Relaxed structures: amorphous In61Al39 oxide

A learned potential made each cell by melting and quenching, and DFT then relaxed it at 0 K.

A cell of the glass, with its volume free (Al15In25O60), relaxed in r2SCAN+rVV10:
100
Lattice="10.7056 0 0 0 10.7056 0 0 0 10.7056" pbc="T T T"
Al 3.357 0.884 0.112
Al 2.937 5.371 0.094
O 4.681 5.178 0.155
In 0.23 0.827 0.265
In 8.728 4.054 0.258
O 5.826 8.138 0.418
In 7.564 9.385 0.416
In 2.404 8.84 0.726
O 6.849 3.265 0.791
O 4.804 0.636 1.144
O 2.128 0.228 1.34
O 9.614 2.367 1.267
Al 5.52 4.207 1.443
O 8.903 8.228 1.59
O 2.191 5.13 1.658
O 0.699 8.029 1.712
O 7.29 0.289 1.827
O 9.776 5.216 1.799
O 4.187 3.28 2.03
Al 8.79 1.081 2.189
O 10.21 10.693 2.239
O 6.239 5.592 2.29
In 5.302 7.456 2.326
O 1.348 2.628 2.512
O 3.525 8.438 2.519
Al 2.67 3.741 2.647
In 8.199 6.397 2.732
In 0.835 6.247 2.788
Al 10.117 8.978 2.865
In 5.488 0.761 3.05
In 10.194 3.42 3.126
In 1.585 0.715 3.354
O 6.929 7.949 3.452
O 8.658 2.04 3.681
O 6.124 2.625 3.727
O 9.996 7.297 3.878
O 1.098 9.353 3.995
O 8.463 4.689 4.148
Al 2.67 8.49 4.082
O 3.518 1.131 4.245
O 2.98 4.246 4.324
O 0.549 4.777 4.357
O 2.212 6.854 4.389
O 9.095 9.64 4.418
Al 7.313 3.461 4.722
O 0.356 1.452 4.902
In 4.52 3.127 4.915
O 5.86 0.008 5.015
In 7.113 8.881 5.279
O 3.616 9.277 5.284
In 9.054 0.841 5.37
Al 2.214 5.405 5.445
O 6.017 4.543 5.464
In 9.748 5.601 5.548
In 10.524 8.543 5.665
Al 3.891 0.279 5.847
O 5.576 7.542 5.967
O 7.779 2.456 6.145
O 8.862 7.351 6.382
Al 5.482 5.837 6.515
Al 0.866 1.64 6.554
O 4.506 1.984 6.664
O 3.656 5.649 6.669
O 0.974 5.868 6.697
O 2.308 0.638 6.846
Al 4.264 8.442 6.801
O 7.85 10.295 6.77
In 6.336 1.029 7.138
O 1.546 3.186 7.063
O 9.938 1.566 7.322
O 9.174 4.527 7.251
O 0.024 9.743 7.267
O 2.529 8.355 7.36
O 4.745 10.139 7.407
Al 8.68 2.835 7.815
O 6.516 5.728 7.942
In 3.118 2.624 8.305
In 8.533 6.421 8.296
In 2.311 6.575 8.272
In 0.384 4.384 8.379
In 1.817 10.019 8.412
In 9.074 10.195 8.45
O 4.827 7.84 8.528
O 7.263 2.136 8.655
O 10.654 6.334 9.145
Al 4.992 9.471 9.144
O 9.689 3.219 9.348
O 2.373 4.549 9.309
O 8.557 8.343 9.355
O 6.443 10.348 9.535
O 1.834 1.341 9.67
O 4.352 1.999 9.764
In 5.924 6.47 9.797
O 3.492 9.958 9.923
O 0.7 9.411 10.092
O 9.01 0.241 10.346
O 7.943 5.877 10.307
O 2.609 7.032 10.339
In 6.31 1.538 10.492
In 10.199 7.701 10.624
